Relaxed surfaces of Ti4N5 (P-1)

Miller indices refer to the conventional cell with roughly a = 6.6 Å, b = 6.6 Å, c = 6.6 Å, alpha = 72.8°, beta = 84.0°, gamma = 89.9°. A slab's termination, or an adsorbate's site, needn't be the most stable one. Unless it was free, the lattice is the bulk crystal's, which may come from another functional.

A (001) slab (30 N and 24 Ti atoms), relaxed in r2SCAN with the first 18 atoms held:
54
Lattice="6.6258 0 0 -0.0299 6.6488 0 0 0 25.2923" pbc="T T F"
Ti 3.976 1.419 11.626
N 3.298 3.324 11.649
Ti 5.234 4.014 11.648
N 0.688 4.569 11.641
N 4.532 5.898 11.631
N 2.064 0.751 11.668
N 5.908 2.08 11.657
Ti 1.362 2.634 11.65
Ti 2.62 5.23 11.672
N 4.024 1.201 13.62
Ti 2.049 0.782 13.747
Ti 5.854 1.955 13.75
N 1.243 2.645 13.739
N 5.361 4.003 13.739
Ti 0.683 4.7 13.7
Ti 4.611 5.959 13.734
N 6.606 0.015 13.825
N 2.589 5.452 13.751
N 3.368 3.083 7.175
N 1.941 0.824 7.547
Ti 3.94 1.222 7.549
N 5.93 1.971 7.504
N 0.509 4.605 7.513
N 4.734 5.968 7.503
Ti 0.034 6.571 7.52
Ti 1.491 2.795 7.571
Ti 5.118 3.933 7.591
N -0.002 6.631 9.433
N 3.997 1.21 9.511
N 1.261 2.683 9.525
N 5.302 3.973 9.53
Ti 1.992 0.683 9.568
Ti 5.906 1.972 9.584
Ti 0.747 4.686 9.573
Ti 4.527 5.863 9.577
N 2.571 5.44 9.678
N 0.657 4.667 15.744
Ti 1.401 2.735 15.805
Ti 5.253 3.935 15.814
Ti 2.618 5.364 15.82
N 1.947 0.67 15.87
N 6.014 2.04 15.876
N 4.655 5.921 15.875
Ti 6.574 6.603 15.876
N 3.245 3.45 15.999
Ti 2.048 0.67 17.814
Ti 5.957 2.065 17.809
Ti 4.651 6.051 17.832
N 6.587 0.159 17.882
N 1.357 2.538 17.875
Ti 3.248 3.388 17.886
N 5.151 3.946 17.87
N 2.768 5.392 17.908
N 3.977 1.317 18.148

A (001) slab (30 N and 24 Ti atoms), relaxed in r2SCAN:
54
Lattice="6.6258 0 0 -0.0299 6.6488 0 0 0 25.3215" pbc="T T F"
N 0.008 0.01 7.256
N 4.026 1.182 7.486
N 1.175 2.622 7.504
N 5.427 4.035 7.503
N 2.575 5.466 7.503
Ti 1.944 0.69 7.563
Ti 5.926 1.98 7.556
Ti 0.688 4.66 7.565
Ti 4.642 5.949 7.562
N 2.048 0.729 9.498
Ti 3.976 1.425 9.511
N 5.901 2.066 9.496
N 0.691 4.59 9.493
Ti 2.632 5.244 9.546
N 4.559 5.923 9.484
Ti 1.396 2.653 9.557
N 3.297 3.336 9.559
Ti 5.206 3.996 9.554
N 4.017 1.198 11.497
N 1.238 2.65 11.618
N 5.355 4 11.62
Ti 0.692 4.71 11.593
N 2.591 5.437 11.612
Ti 4.602 5.964 11.638
N 6.62 0.014 11.693
Ti 2.031 0.77 11.656
Ti 5.856 1.95 11.66
N 0.648 4.672 13.628
N 1.913 0.686 13.702
N 6.03 2.036 13.703
Ti 1.413 2.736 13.662
Ti 5.238 3.916 13.666
Ti 2.637 5.37 13.684
N 4.647 5.898 13.709
Ti 6.546 6.625 13.729
N 3.252 3.488 13.824
N 6.577 0.096 15.828
Ti 2.063 0.69 15.767
N 3.971 1.35 15.763
Ti 5.873 2.033 15.765
N 1.368 2.62 15.826
Ti 3.293 3.261 15.81
N 5.221 3.957 15.824
N 2.679 5.412 15.838
Ti 4.607 6.09 15.775
Ti 6.58 0.026 17.756
N 1.842 0.651 17.819
N 6.093 2.064 17.818
Ti 1.342 2.706 17.765
N 3.243 3.504 17.835
Ti 5.325 3.996 17.758
Ti 2.597 5.386 17.76
N 4.664 5.869 17.819
N 0.635 4.676 18.066

A (131) slab (75 N and 60 Ti atoms), relaxed in r2SCAN:
135
Lattice="8.8657 0 0 -2.9331 14.8031 0 0 0 23.4163" pbc="T T F"
N 0.18 2.751 7.191
N 0.052 14.732 7.228
N 0.079 8.862 7.284
N 2.91 11.693 7.416
N 2.972 2.919 7.538
Ti 4.541 4.567 7.51
N 2.857 5.764 7.543
Ti 4.399 10.421 7.515
N 6.081 11.731 7.539
N 0.037 11.836 7.545
Ti 1.578 13.339 7.523
N 5.809 0.035 7.562
N 0.131 0.05 7.589
Ti 1.56 1.408 7.628
Ti 4.461 1.447 7.641
Ti 7.543 1.624 7.585
N 5.874 2.839 7.55
Ti 1.361 4.346 7.621
N 5.902 5.918 7.585
N 0.095 5.989 7.568
Ti 7.326 7.294 7.568
Ti 1.514 7.417 7.635
N 2.91 8.948 7.595
N 6.078 8.933 7.559
Ti -1.434 13.281 7.633
Ti -1.399 10.274 7.695
Ti 1.468 10.308 7.666
N 4.471 4.44 9.429
N 4.457 10.356 9.436
N 1.602 13.245 9.412
N 7.395 1.453 9.54
Ti -0.085 5.823 9.547
N 7.339 7.303 9.483
Ti 5.926 14.782 9.541
N 1.529 1.47 9.587
N 4.508 1.527 9.586
Ti 2.957 2.922 9.618
Ti 6.054 3.025 9.581
N 1.506 4.45 9.557
Ti 3.041 5.932 9.592
Ti 5.876 5.911 9.578
N 1.558 7.35 9.569
Ti 5.899 8.821 9.575
Ti 3.006 8.879 9.634
N -1.483 10.383 9.63
N 1.543 10.411 9.614
Ti 5.87 11.834 9.638
N -1.478 13.262 9.575
Ti 2.97 14.712 9.597
N 4.444 7.394 9.742
Ti 0.1 11.901 9.693
Ti 3.047 11.859 9.719
N 4.466 13.326 9.688
N 7.325 4.509 9.777
N 0.04 0.01 11.614
Ti 4.425 1.417 11.615
Ti 1.456 1.457 11.555
N 2.918 2.88 11.634
N 0.014 5.922 11.596
N 6.015 8.8 11.573
Ti 1.525 10.38 11.649
N 5.982 0.056 11.689
Ti 7.489 1.492 11.735
N 6.005 2.907 11.704
Ti 1.508 4.422 11.652
N 2.893 5.966 11.713
Ti 1.409 7.381 11.681
N 2.915 8.816 11.728
Ti -1.56 10.274 11.702
N -0.026 11.793 11.713
N 2.982 11.838 11.708
N 5.991 11.882 11.703
Ti -1.341 13.401 11.715
N 2.883 0.072 11.843
N 0.018 2.95 11.821
Ti 7.39 4.45 11.764
N 5.979 5.992 11.783
Ti 4.472 7.455 11.801
N -0.008 8.862 11.803
Ti 4.439 13.296 11.767
Ti -1.424 7.415 11.861
N 1.572 4.363 13.639
N 4.454 1.478 13.674
N 1.499 10.35 13.728
Ti 2.918 11.817 13.698
Ti 5.865 11.775 13.724
Ti 2.999 0.051 13.841
N 7.339 1.523 13.847
Ti 5.857 2.941 13.824
Ti 3.021 2.962 13.838
Ti 2.843 5.847 13.835
Ti 5.941 5.951 13.798
N 4.39 7.345 13.83
N 7.369 7.402 13.83
Ti 2.994 8.963 13.819
N -1.423 10.414 13.842
Ti 0.094 11.841 13.778
N -1.418 13.292 13.787
N 4.422 13.264 13.802
Ti 2.959 14.797 13.782
N 1.559 1.57 13.933
Ti 0.117 3.049 13.869
N 7.392 4.422 13.859
N 1.503 7.419 13.876
Ti 0.038 8.893 13.875
N 4.427 4.433 13.988
N 4.363 10.43 14.005
N 1.508 13.32 13.98
Ti -1.502 13.401 15.722
Ti 4.497 13.367 15.75
Ti 7.384 1.455 15.782
Ti 1.572 1.578 15.848
N -0.063 2.883 15.848
N 2.995 2.955 15.832
Ti 7.536 4.526 15.795
Ti 1.354 7.248 15.832
Ti 4.437 7.425 15.775
Ti 7.337 7.464 15.788
N -0.099 8.822 15.827
Ti -1.467 10.394 15.784
N 3.054 14.728 15.821
N 6.041 3.109 15.873
Ti 4.356 4.306 15.907
N 3.024 6.033 15.866
N 5.926 5.953 15.878
N 3.088 8.837 15.854
Ti 4.387 10.337 15.893
N 5.927 11.839 15.871
N -0.117 11.944 15.877
Ti 1.566 13.255 15.901
N -0.114 14.743 15.858
N 3.055 11.982 16.001
N 8.819 0.01 16.132
N -0.148 6.121 16.225
N 5.913 8.943 16.188

A (100) slab (30 N and 24 Ti atoms), relaxed in r2SCAN:
54
Lattice="6.6043 0 0 1.9789 6.3475 0 0 0 27.38" pbc="T T F"
N 3.793 1.035 7.399
Ti 2.052 1.727 7.701
N 6.668 2.186 7.843
Ti 4.703 2.636 8.136
N 2.642 3.41 8.115
N 5.267 4.552 8.552
Ti 7.212 3.932 8.694
Ti 3.895 0.065 9.062
Ti 3.344 4.977 9.098
N 7.943 5.743 9.131
N 1.947 0.605 9.35
Ti 6.629 1.259 9.65
N 4.708 1.838 9.837
N 7.258 3.289 10.429
N 3.255 4.665 10.923
Ti 7.863 5.163 11.154
N 5.957 5.906 11.32
Ti 2.043 0.107 11.565
N 6.594 0.758 11.599
Ti 4.626 1.426 11.834
N 2.652 1.946 12.199
Ti 7.236 2.552 12.302
N 5.284 3.182 12.657
Ti 3.303 3.855 12.74
N 7.903 4.395 12.992
Ti 5.971 5.083 13.206
N 4.032 5.7 13.426
N 4.551 0.647 13.954
Ti 2.612 1.265 14.174
N 0.68 1.953 14.388
Ti 5.28 2.492 14.64
N 3.3 3.166 14.723
Ti 1.347 3.796 15.078
N 5.931 4.401 15.181
Ti 3.958 4.922 15.546
N 1.989 5.59 15.781
Ti 6.541 6.24 15.815
N 2.627 0.441 16.06
Ti 0.721 1.185 16.226
N 5.329 1.682 16.457
N 1.326 3.059 16.951
N 3.876 4.509 17.543
Ti 1.954 5.089 17.73
N 6.636 5.743 18.03
N 0.64 0.605 18.25
Ti 5.239 1.371 18.282
Ti 4.688 6.282 18.318
Ti 1.371 2.415 18.686
N 3.316 1.796 18.828
Ti 3.881 3.711 19.244
N 5.941 2.937 19.265
N 1.915 4.162 19.537
Ti 6.532 4.62 19.679
N 4.791 5.313 19.981
